Relaxed point defects in GaN2Th2 (P4/nmm)

Each is one defect in a periodic cell, named by the atoms that it adds and removes. Nearby atoms may have rearranged, and its site needn't be the most stable one. Unless it was free, the lattice is the bulk crystal's, which may come from another functional.

One Ga vacancy (Ga15N32Th32), relaxed in LDA:
79
Lattice="7.2624 7.2624 0 -7.2624 7.2624 0 0 0 12.4846" pbc="T T T"
Th 0.908 0.908 1.13
Th 0.908 4.537 1.232
Th -2.726 8.17 1.232
Th 0.908 8.17 1.245
Th 4.541 8.17 1.232
Th 0.908 11.804 1.232
N -0.903 2.719 1.267
N 2.719 2.719 1.267
Th -2.723 4.539 1.254
Th 4.539 4.539 1.254
N -4.544 6.359 1.267
N -0.91 6.352 1.274
N 2.726 6.352 1.274
N 6.359 6.359 1.267
N -0.91 9.989 1.274
N 2.726 9.989 1.274
N 0.908 0.908 3.525
Th -0.866 2.681 3.71
Th 2.681 2.681 3.71
Th -0.913 6.349 3.72
Th 2.729 6.349 3.72
Th -4.581 6.397 3.71
Th 6.397 6.397 3.71
Th -0.913 9.991 3.72
Th 2.729 9.991 3.72
N -2.723 4.539 3.817
N 0.908 4.52 3.8
N 4.539 4.539 3.817
N -2.742 8.17 3.8
N 0.908 8.17 3.785
N 4.558 8.17 3.8
N 0.908 11.82 3.8
Ga -2.723 4.539 5.781
Ga 0.908 4.483 5.775
Ga 4.539 4.539 5.781
Ga -2.78 8.17 5.775
Ga 0.908 8.17 5.757
Ga 4.595 8.17 5.775
Ga 0.908 11.858 5.775
Ga -0.971 2.786 6.721
Ga 2.786 2.786 6.721
Ga -4.476 6.292 6.721
Ga 6.292 6.292 6.721
Ga -0.897 6.366 6.709
Ga 2.712 6.366 6.709
Ga -0.897 9.975 6.709
Ga 2.712 9.975 6.709
Th 0.908 0.908 8.648
N -0.909 2.724 8.693
N 2.724 2.724 8.693
N -4.538 6.354 8.693
N -0.905 6.358 8.686
N 2.72 6.358 8.686
N 6.354 6.354 8.693
N -0.905 9.983 8.686
N 2.72 9.983 8.686
Th -2.723 4.539 8.78
Th 0.908 4.537 8.762
Th 4.539 4.539 8.78
Th -2.726 8.17 8.762
Th 0.908 8.17 8.76
Th 4.541 8.17 8.762
Th 0.908 11.804 8.762
N 0.908 0.908 11.027
Th -0.91 2.726 11.223
Th 2.726 2.726 11.223
N -2.723 4.539 11.238
N 0.908 4.542 11.207
N 4.539 4.539 11.238
Th -4.537 6.352 11.223
Th -0.907 6.356 11.249
Th 2.722 6.356 11.249
Th 6.352 6.352 11.223
N -2.72 8.17 11.207
N 0.908 8.17 11.207
N 4.536 8.17 11.207
Th -0.907 9.985 11.249
Th 2.722 9.985 11.249
N 0.908 11.799 11.207
